Relaxed structures: Pm-3m NbIr3(110) on Pm-3m CoGa(110)

1 cell of NbIr3(110) on 2 of CoGa(110), with [001] along [1-10]; the film is strained by +3.1% and +3.1% in the plane and −1.2% along its normal. The learned potential PET-MAD placed the film on the substrate, for up to three pairs of terminations. DFT then relaxed up to 6 Å on each side of the interface, with the rest of the substrate held and the rest of the film rigid, and the same atoms of each slab alone.

The interface (12 Co, 12 Ga, 15 Ir and 5 Nb atoms), relaxed in r2SCAN+rVV10:
44
Lattice="0 4.0104 0 -5.6716 0 0 0 0 38.4" pbc="T T F"
Ga -4.256 0.001 7.147
Ga -1.42 0.001 7.147
Co -2.837 2.005 7.433
Co -0.001 2.005 7.433
Ga -4.254 2.003 9.321
Ga -1.419 2.003 9.321
Co -2.837 4.008 9.356
Co -0.001 4.008 9.356
Ga -4.254 0 11.314
Ga -1.418 0 11.314
Co -2.835 2.005 11.336
Co 0 2.005 11.336
Co -2.836 4.01 13.307
Co 0 4.01 13.31
Ga -4.254 2.005 13.35
Ga -1.418 2.005 13.35
Ga -4.246 4.01 15.288
Ga -1.425 4.01 15.288
Co -2.836 2.005 15.373
Co 0 2.005 15.359
Co -2.836 4.009 17.244
Co 0 4.009 17.189
Ga -4.263 2.004 17.572
Ga -1.408 2.004 17.572
Ir -4.298 4.01 19.303
Ir -1.374 4.009 19.303
Nb -2.836 2.004 20.516
Ir 0 2.004 20.654
Ir -4.231 4.009 21.949
Ir -1.441 4.009 21.949
Ir -2.836 2.004 23.281
Nb -0.001 2.004 23.26
Ir -4.254 4.009 24.643
Ir -1.418 4.009 24.641
Nb -2.836 2.004 26
Ir 0 2.006 26
Ir -4.255 4.007 27.366
Ir -1.415 4.007 27.367
Ir -2.835 2.004 28.708
Nb -0.004 2.003 28.714
Ir -4.232 4.007 30.171
Ir -1.439 4.007 30.174
Ir -5.668 2.003 31.249
Nb -2.833 2.003 31.239

The strained slab of Pm-3m NbIr3(110) alone (15 Ir and 5 Nb atoms), relaxed in r2SCAN+rVV10:
20
Lattice="0 4.0104 0 -5.6716 0 0 0 0 25.6" pbc="T T F"
Ir -4.203 4.009 6.859
Ir -1.468 4.009 6.859
Nb -2.837 2.004 8.018
Ir -0.001 2.003 8.1
Ir -4.268 4.008 9.459
Ir -1.405 4.008 9.459
Ir -2.836 2.003 10.803
Nb -0.001 2.004 10.773
Ir -4.254 4.008 12.141
Ir -1.418 4.008 12.139
Nb -2.836 2.003 13.498
Ir -0.001 2.005 13.498
Ir -4.256 4.006 14.864
Ir -1.416 4.006 14.864
Ir -2.836 2.003 16.206
Nb -0.004 2.002 16.212
Ir -4.232 4.006 17.669
Ir -1.44 4.006 17.672
Ir -5.668 2.002 18.746
Nb -2.833 2.002 18.737

The interface (12 Co, 12 Ga, 15 Ir and 5 Nb atoms), relaxed in r2SCAN+rVV10:
44
Lattice="0 4.0104 0 -5.6716 0 0 0 0 38.4" pbc="T T F"
Ga -4.256 0.001 7.073
Ga -1.42 0.001 7.073
Co -2.837 2.005 7.36
Co -0.001 2.005 7.36
Ga -4.254 2.003 9.248
Ga -1.419 2.003 9.248
Co -2.837 4.008 9.283
Co -0.001 4.008 9.283
Ga -4.254 0 11.24
Ga -1.418 0 11.24
Co -2.835 2.005 11.263
Co 0 2.005 11.263
Co -2.835 4.01 13.239
Co -0.001 4.01 13.239
Ga -4.254 2.005 13.275
Ga -1.418 2.005 13.263
Ga -4.254 4.01 15.235
Co -2.819 2.004 15.259
Co -0.018 2.004 15.26
Ga -1.418 4.01 15.25
Co -5.663 4.009 17.186
Co -2.845 4.009 17.184
Ga -4.252 2.004 17.31
Ga -1.415 2.004 17.69
Ir -1.426 4.009 19.334
Nb -4.263 4.009 19.4
Ir -2.848 2.003 20.632
Ir -0.009 2.003 20.634
Ir -4.263 4.009 22.043
Nb -1.429 4.009 22.01
Ir -2.848 2.003 23.356
Ir -0.008 2.003 23.356
Nb -4.264 4.008 24.719
Ir -1.429 4.01 24.719
Ir -2.846 2.003 26.079
Ir -0.01 2.003 26.076
Ir -4.265 4.009 27.431
Nb -1.43 0 27.472
Ir -2.846 2.003 28.776
Ir -0.012 1.999 28.775
Ir -1.427 4.01 30.131
Nb -4.263 0.004 30.244
Ir -5.628 2.005 31.363
Ir -2.893 2.003 31.367

The strained slab of Pm-3m NbIr3(110) alone (15 Ir and 5 Nb atoms), relaxed in r2SCAN+rVV10:
20
Lattice="0 4.0104 0 -5.6716 0 0 0 0 25.6" pbc="T T F"
Nb -4.269 4.007 6.866
Ir -1.435 4.006 6.877
Ir -5.662 2.002 7.928
Ir -2.877 2.002 7.928
Ir -4.27 4.008 9.379
Nb -1.434 4.008 9.413
Ir -2.853 2.002 10.73
Ir -0.015 2.002 10.73
Nb -4.269 4.007 12.101
Ir -1.434 4.009 12.101
Ir -2.852 2.002 13.461
Ir -0.015 2.002 13.458
Ir -4.27 4.008 14.813
Nb -1.435 4.01 14.854
Ir -2.851 2.002 16.158
Ir -0.017 1.998 16.157
Ir -1.433 4.009 17.513
Nb -4.268 0.003 17.626
Ir -5.633 2.004 18.745
Ir -2.898 2.002 18.749
